Relaxed structures: β-Al0.25In0.25Ga1.5O3/β-AlIn0.5Ga0.5O3 on β-Al0.25In0.25Ga1.5O3(001)

Each layer is strained to the substrate's lattice, and an alloy is one ordered cell. In a superlattice, the layers' middles were held while the interfaces relaxed.

Bulk beta-AlIn0.5Ga0.5O3, strained in its (001) plane (AlIn0.5Ga0.5O3), relaxed in r2SCAN:
{"group": "P2/m", "cell": {"a": 5.839, "b": 3.07, "c": 12.38, "beta": 102.6}, "sites": [["Al", "2m", 0.2106, 0, 0.9168], ["Al", "2n", 0.2939, 0.5, 0.1431], ["Ga", "2n", 0.1988, 0.5, 0.4033], ["In", "2m", 0.3336, 0, 0.6673], ["O", "2m", 0.0975, 0, 0.1447], ["O", "2m", 0.2575, 0, 0.4875], ["O", "2m", 0.4549, 0, 0.8469], ["O", "2n", 0.0993, 0.5, 0.6745], ["O", "2n", 0.2508, 0.5, 0.9908], ["O", "2n", 0.3985, 0.5, 0.3058]]}

A superlattice of the two layers (13 Al, 19 Ga, 8 In and 60 O atoms), relaxed in r2SCAN:
100
Lattice="12.38 0 0 0 3.07 0 5.8183 0 28.4679" pbc="T T T"
O 8.246 1.535 0.536
O 1.742 0 0.593
Ga 11.078 0 1.201
Ga 4.67 1.535 1.168
O 5.666 0 1.386
O 12.044 1.535 1.513
Al 1.492 1.535 1.73
In 7.755 0 1.845
O 3.308 1.535 2.413
O 9.805 0 2.594
O 1.342 0 3.146
O 7.626 1.535 3.352
Ga 3.196 0 3.825
Ga 9.613 1.535 4.007
O 5.15 0 4.128
O 11.51 1.535 4.318
Ga 6.142 1.535 4.456
Ga 12.483 0 4.575
O 2.884 1.535 4.987
O 9.281 0 5.152
O 6.764 1.535 6.149
O 12.885 0 6.379
Ga 3.29 1.535 6.775
Ga 9.753 0 6.937
O 4.266 0 7.057
O 10.739 1.535 7.196
In 6.372 0 7.487
Al 12.56 1.535 7.494
O 1.991 1.535 8.115
O 8.434 0 8.266
O 12.387 0 8.855
O 6.268 1.535 9.017
Ga 14.261 0 9.521
Ga 8.238 1.535 9.692
O 3.81 0 9.828
O 10.155 1.535 9.981
Ga 4.798 1.535 10.149
Ga 11.123 0 10.252
O 13.935 1.535 10.675
O 7.899 0 10.83
O 5.394 1.535 11.861
O 11.488 0 12.055
Ga 14.382 1.535 12.437
Ga 8.374 0 12.613
O 2.951 0 12.809
O 9.349 1.535 12.829
Al 11.146 1.535 13.149
In 5.084 0 13.22
O 13.002 1.535 13.684
O 7.133 0 14.006
O 10.904 0 14.534
O 5.099 1.535 14.766
In 12.992 0 15.204
Al 6.96 1.535 15.411
O 15.094 0 15.618
O 8.807 1.535 15.633
Al 9.682 0 15.882
Ga 3.677 1.535 15.94
O 6.692 0 16.525
O 12.547 1.535 16.516
O 10.035 0 17.633
O 4.239 1.535 17.645
Ga 13.108 1.535 18.218
Al 7.066 0 18.281
O 14.074 0 18.539
O 7.933 1.535 18.501
Al 9.763 1.535 18.747
In 16.202 0 18.973
O 11.645 1.535 19.342
O 5.892 0 19.664
O 9.567 0 20.178
O 16.194 1.535 20.499
In 11.636 0 20.869
Al 5.695 1.535 21.095
O 13.765 0 21.303
O 7.525 1.535 21.341
Al 8.391 0 21.57
Ga 14.733 1.535 21.637
O 5.426 0 22.214
O 11.248 1.535 22.204
O 8.759 0 23.326
O 15.316 1.535 23.336
Ga 11.832 1.535 23.903
Al 5.794 0 23.97
O 12.804 0 24.217
O 6.658 1.535 24.202
Al 8.493 1.535 24.455
In 14.921 0 24.666
O 10.378 1.535 25.051
O 17.007 0 25.357
O 8.296 0 25.878
O 14.927 1.535 26.177
In 10.363 0 26.591
Al 16.829 1.535 26.756
O 12.497 0 26.973
O 6.276 1.535 27.074
Al 7.154 0 27.304
Ga 13.465 1.535 27.314
O 16.536 0 27.855
O 9.924 1.535 27.915
